Relaxed structures from a DFT study of C on O's site in HfZrO4 (Pc); polar orthorhombic phase, Hf and Zr in alternate (001) planes, on the O site with 2 Hf and 2 Zr at a mean 2.19 Å

They can include metastable forms, forms that only their symmetry keeps from distorting, and reference structures, such as a clean host or a free molecule. Many lattices were held, and may come from another functional. Learned potentials proposed many of the starting structures, and made any amorphous part.

A supercell with the defect (1 C, 24 Hf, 95 O and 24 Zr atoms, charge +3, net moment 1 μB), relaxed in HSE06:
144
Lattice="-5.2731 -10.1022 5.0861 -5.25 5.0511 -10.1482 5.2808 -5.0511 -10.1641" pbc="T T T"
Zr 0.044 -1.439 -17.483
O -1.368 -4.839 -16.485
O -1.382 0.075 -16.511
O -0.746 -2.272 -15.834
Hf -2.421 -6.199 -15.233
Hf 0.224 -3.951 -15.169
Hf -2.459 -1.177 -15.181
O -1.182 0.19 -13.978
O -3.822 -5.24 -13.931
O -1.186 -4.896 -13.946
O -3.829 -0.181 -13.949
O -4.888 -7.927 -13.387
O -2.025 -7.25 -13.433
O -4.541 -2.886 -13.42
O 0.76 -2.876 -13.433
O -1.913 -2.163 -13.389
Zr -2.749 -8.958 -12.662
Zr -0.156 -6.259 -12.654
Zr -0.128 -1.184 -12.697
Zr -2.76 1.185 -12.679
Zr -5.369 -5.987 -12.569
Zr 2.506 -3.863 -12.644
Zr -2.743 -3.838 -12.648
O -4.014 -10.214 -11.385
O -1.417 -9.923 -11.416
O 1.23 -5.247 -11.395
O -1.4 -4.874 -11.389
O -4.015 -0.191 -11.415
O -1.368 0.186 -11.413
O -4.023 -5.151 -11.348
O 3.882 -4.89 -11.26
O -3.386 -7.833 -10.942
O -0.727 -7.273 -10.89
O -6.025 -7.242 -10.934
O -3.331 -2.826 -10.855
O 1.942 -2.829 -10.886
O -5.972 -2.175 -10.852
O -0.683 -2.203 -10.88
O -3.344 2.191 -10.88
Hf 0.184 -8.944 -10.158
Hf 2.776 -6.345 -10.173
Hf -5.066 1.148 -10.177
Hf -2.436 -11.285 -10.129
Hf -5.089 -8.878 -10.141
Hf -2.422 -6.218 -10.121
Hf 0.234 -3.854 -10.12
Hf -5.048 -3.79 -10.064
Hf -2.412 -1.17 -10.147
O -3.826 -10.267 -8.89
O -1.18 -9.921 -8.901
O -3.777 -5.203 -8.857
O 1.589 -5.173 -8.876
O -6.435 -4.873 -8.881
O -1.112 -4.889 -8.868
O -3.819 -0.211 -8.886
O -6.467 0.223 -8.876
O -1.181 0.189 -8.879
O -1.914 -12.297 -8.373
O -4.534 -7.888 -8.385
O 0.804 -7.854 -8.423
O -7.174 -7.229 -8.351
O -1.883 -7.246 -8.364
O -7.16 -2.169 -8.357
O -1.896 -2.184 -8.351
O -4.524 2.122 -8.399
O 3.473 -7.066 -8.346
O -4.544 -2.856 -8.291
O 0.754 -2.842 -8.327
Zr -0.123 -11.277 -7.63
Zr -2.785 -8.904 -7.628
Zr 2.505 -8.879 -7.621
Zr -0.147 -6.256 -7.587
Zr -5.397 -6.224 -7.58
Zr -7.996 -3.874 -7.648
Zr -2.758 -3.85 -7.569
Zr -0.147 -1.179 -7.599
Zr -5.412 -1.148 -7.592
Zr -2.759 1.152 -7.63
Zr 2.391 -3.903 -7.438
O -1.387 -9.89 -6.36
O -9.251 -5.281 -6.394
O -4.014 -10.281 -6.345
O 1.26 -10.252 -6.345
O -4.042 -5.227 -6.315
O 1.191 -5.229 -6.297
O -6.667 -4.854 -6.323
O -1.416 -4.88 -6.314
O -4.007 -0.171 -6.311
O -1.411 0.198 -6.294
O -3.508 2.342 -5.957
O -0.713 -12.272 -5.859
O -3.368 -7.904 -5.819
O 1.898 -7.876 -5.833
O -0.729 -7.259 -5.809
O -5.998 -7.243 -5.788
O -3.355 -2.858 -5.762
O -8.604 -2.834 -5.812
O -5.988 -2.167 -5.774
O -0.728 -2.198 -5.791
O 1.883 -2.851 -5.743
Hf 0.274 -13.976 -5.292
Hf -2.457 -11.211 -5.164
Hf -5.084 -8.921 -5.078
Hf 0.193 -8.913 -5.076
Hf -7.728 -6.23 -5.064
Hf -2.469 -6.236 -5.069
Hf -5.1 -3.867 -5.065
Hf 0.129 -3.876 -5.029
Hf -2.445 -1.189 -5.046
O -3.803 -10.304 -3.819
O -1.217 -9.931 -3.816
O -3.86 -5.25 -3.808
O -9.207 -5.153 -3.833
O -6.495 -4.875 -3.799
O -1.221 -4.886 -3.801
O -3.815 -0.18 -3.781
O -1.189 0.171 -3.74
C -0.923 -13.446 -3.455
O -1.8 -12.379 -3.351
O -4.578 -7.932 -3.276
O -7.226 -7.215 -3.265
O -1.932 -7.238 -3.274
O -4.599 -2.882 -3.255
O 0.698 -2.886 -3.259
O -1.939 -2.204 -3.265
Zr -2.806 -3.908 -2.557
Zr -2.826 -8.892 -2.53
Zr -5.441 -6.251 -2.53
Zr -0.156 -6.246 -2.523
Zr -0.163 -1.241 -2.524
O -4.044 -10.283 -1.254
O -1.427 -4.88 -1.264
O -1.412 -9.88 -1.249
O -4.07 -5.242 -1.25
O -3.374 -2.884 -0.751
O -3.38 -7.896 -0.711
O -6.028 -7.264 -0.713
O -0.746 -2.231 -0.736
Hf -2.457 -11.262 0.035
Hf -5.095 -8.933 0.032
Hf -2.463 -6.218 0.008
O -3.826 -10.269 1.25
O -3.826 -5.203 1.278
O -4.553 -7.929 1.834
